Relaxed crystal structures

TaCrP (Pnma), relaxed in r2SCAN:
{"group": "Pnma", "cell": {"a": 6.244, "b": 3.512, "c": 7.36}, "sites": [["Ta", "4c", 0.03, 0.25, 0.6719], ["Cr", "4c", 0.1435, 0.25, 0.0614], ["P", "4c", 0.2695, 0.25, 0.3688]]}

TaFeSi (P-62m), relaxed in r2SCAN:
{"group": "P-62m", "cell": {"a": 6.369, "c": 3.489}, "sites": [["Ta", "3f", 0.4108, 0, 0], ["Fe", "3g", 0.7483, 0, 0.5], ["Si", "1a", 0, 0, 0], ["Si", "2d", "1/3", "2/3", 0.5]]}
